Relaxed point defects in SbMg8Cu3O12 (P-31m)

Each is one defect in a periodic cell, named by the atoms that it adds and removes. Nearby atoms may have rearranged, and its site needn't be the most stable one. Unless it was free, the lattice is the bulk crystal's, which may come from another functional.

One Cu vacancy (Cu20Mg56O84Sb7, charge -1), relaxed in r2SCAN:
167
Lattice="-5.5278 0 10.8345 -8.2917 -4.7872 -10.8345 -2.7639 -14.3617 0" pbc="T T T"
O -9.151 -12.857 -9.805
O -9.322 -9.577 -9.813
Mg -9.223 -9.586 -7.853
Mg -9.216 -6.386 -7.859
Mg -11.962 -17.539 -7.816
Mg -9.238 -15.948 -7.815
Mg -9.215 -12.792 -7.843
Mg -6.469 -4.771 -7.848
O -11.059 -15.959 -7.423
O -11.059 -12.75 -7.261
O -8.292 -11.179 -7.274
O -8.296 -7.989 -7.274
O -8.263 -14.36 -7.247
O -8.301 -4.81 -7.25
Cu -8.217 -14.322 -5.418
Cu -11.056 -12.689 -5.414
Cu -8.29 -11.176 -5.418
Cu -11.052 -9.577 -5.417
Cu -5.527 -9.58 -5.414
Cu -8.295 -7.976 -5.418
Cu -11.056 -6.379 -5.417
Cu -5.536 -6.375 -5.418
Cu -8.291 -4.869 -5.421
Cu -5.461 -3.231 -5.424
O -13.843 -17.555 -3.567
O -8.275 -14.344 -3.589
O -5.527 -12.761 -3.564
O -11.048 -12.747 -3.567
O -8.287 -11.162 -3.562
O -11.05 -9.566 -3.581
O -5.526 -9.579 -3.58
O -8.289 -7.98 -3.562
O -11.055 -6.375 -3.561
O -5.523 -6.391 -3.564
O -8.287 -4.806 -3.592
O -5.515 -3.209 -3.576
O -2.772 -1.601 -3.568
O -11.053 -15.956 -3.414
Mg -7.393 -15.952 -2.997
Mg -12.873 -15.95 -3.02
Mg -10.136 -14.385 -3.02
Mg -12.893 -12.79 -2.989
Mg -7.372 -12.764 -2.975
Mg -10.132 -11.158 -2.978
Mg -4.612 -11.165 -2.963
Mg -12.887 -9.576 -2.984
Mg -7.36 -9.571 -2.978
Mg -10.135 -7.975 -2.981
Mg -4.609 -7.989 -2.981
Mg -7.368 -6.378 -2.98
Mg -10.119 -4.769 -2.992
Mg -4.596 -4.794 -2.985
Mg -7.388 -3.176 -3.023
O -15.731 -17.645 -1.006
O -12.984 -15.864 -1.035
O -7.42 -15.861 -1.034
O -4.504 -14.376 -1.031
O -10.002 -14.319 -1.032
O -12.958 -12.856 -1.027
O -7.408 -12.847 -1.016
O -10.181 -11.066 -1.019
O -4.659 -11.073 -1.003
O -12.788 -9.573 -1.024
O -7.263 -9.573 -1.019
O -10.19 -8.07 -1.022
O -4.671 -8.064 -1.026
O -12.955 -6.292 -1.024
O -7.425 -6.303 -1.022
O -10.026 -4.793 -1.029
O -4.494 -4.794 -1.027
O -7.396 -3.322 -1.034
O -1.896 -3.293 -1.031
Mg -11.053 -15.955 -0.087
Mg -13.821 -17.544 -0.001
Sb -13.818 -14.369 0.001
Sb -8.288 -14.355 -0.009
Mg -11.049 -12.767 -0.01
Mg -5.525 -12.767 0.014
Mg -13.819 -11.18 -0.001
Mg -8.285 -11.167 0.011
Sb -11.055 -9.572 0.003
Sb -5.53 -9.566 0.012
Mg -13.821 -7.981 -0.003
Mg -8.292 -7.975 0.004
Mg -2.767 -7.983 0.014
Mg -11.057 -6.376 0
Mg -5.531 -6.384 0
Sb -8.286 -4.789 -0.01
Sb -2.764 -4.791 -0.004
Mg -5.532 -3.194 -0.016
Mg -2.768 -1.599 -0.011
Sb -0.01 -0.006 0.006
Mg -2.766 -11.169 0.087
O -14.655 -15.865 1.035
O -9.16 -15.864 1.004
O -12.066 -14.36 1.002
O -6.56 -14.371 1.021
O -9.146 -12.851 1.03
O -3.662 -12.899 1.03
O -11.92 -11.075 1.023
O -6.399 -11.067 1.036
O -9.323 -9.567 1.031
O -3.816 -9.533 1.035
O -11.925 -8.073 1.026
O -6.409 -8.062 1.025
O -9.16 -6.286 1.023
O -3.632 -6.285 1.024
O -12.09 -4.796 1.024
O -6.554 -4.797 1.027
O -9.148 -3.281 1.002
O -3.632 -3.287 1.017
O -0.873 -1.523 1.017
Mg -9.208 -15.95 2.963
Mg -11.972 -14.365 2.96
Mg -6.455 -14.368 2.979
Mg -9.197 -12.768 2.987
Mg -11.972 -11.169 2.983
Mg -6.426 -11.159 2.999
Mg -9.217 -9.571 2.991
Mg -3.682 -9.598 3.023
Mg -11.976 -7.983 2.986
Mg -6.45 -7.975 2.982
Mg -9.218 -6.367 2.983
Mg -3.686 -6.377 2.981
Mg -6.46 -4.783 2.983
Mg -9.207 -3.188 2.96
Mg -3.684 -3.201 2.977
O -11.046 -15.957 3.555
O -8.291 -14.367 3.582
O -11.046 -12.767 3.557
O -5.542 -12.78 3.572
O -8.283 -11.164 3.569
O -11.057 -9.575 3.585
O -5.542 -9.553 3.594
O -8.299 -7.967 3.567
O -11.064 -6.377 3.561
O -5.531 -6.374 3.565
O -8.295 -4.779 3.577
O -2.766 -4.787 3.582
O -11.037 -3.194 3.563
O -5.53 -3.188 3.56
O -2.769 -1.605 3.562
Cu -11.064 -15.96 5.411
Cu -8.29 -14.359 5.418
Cu -11.058 -12.769 5.414
Cu -5.598 -12.803 5.42
Cu -8.284 -11.166 5.425
Cu -5.598 -9.532 5.423
Cu -8.286 -7.985 5.423
Cu -5.519 -6.391 5.419
Cu -8.298 -4.781 5.413
Cu -5.528 -3.187 5.415
O -8.285 -4.798 7.249
O -8.3 -14.359 7.255
O -8.301 -11.171 7.28
O -5.551 -9.572 7.252
O -8.291 -7.986 7.279
O -5.52 -6.388 7.275
O -5.526 -3.191 7.27
Mg -10.138 -14.366 7.847
Mg -7.377 -3.201 7.844
Mg -7.383 -12.769 7.87
Mg -7.369 -9.584 7.878
Mg -7.367 -6.386 7.852
Mg -4.61 -1.584 7.851
O -7.279 -9.574 9.835
O -7.424 -6.293 9.811
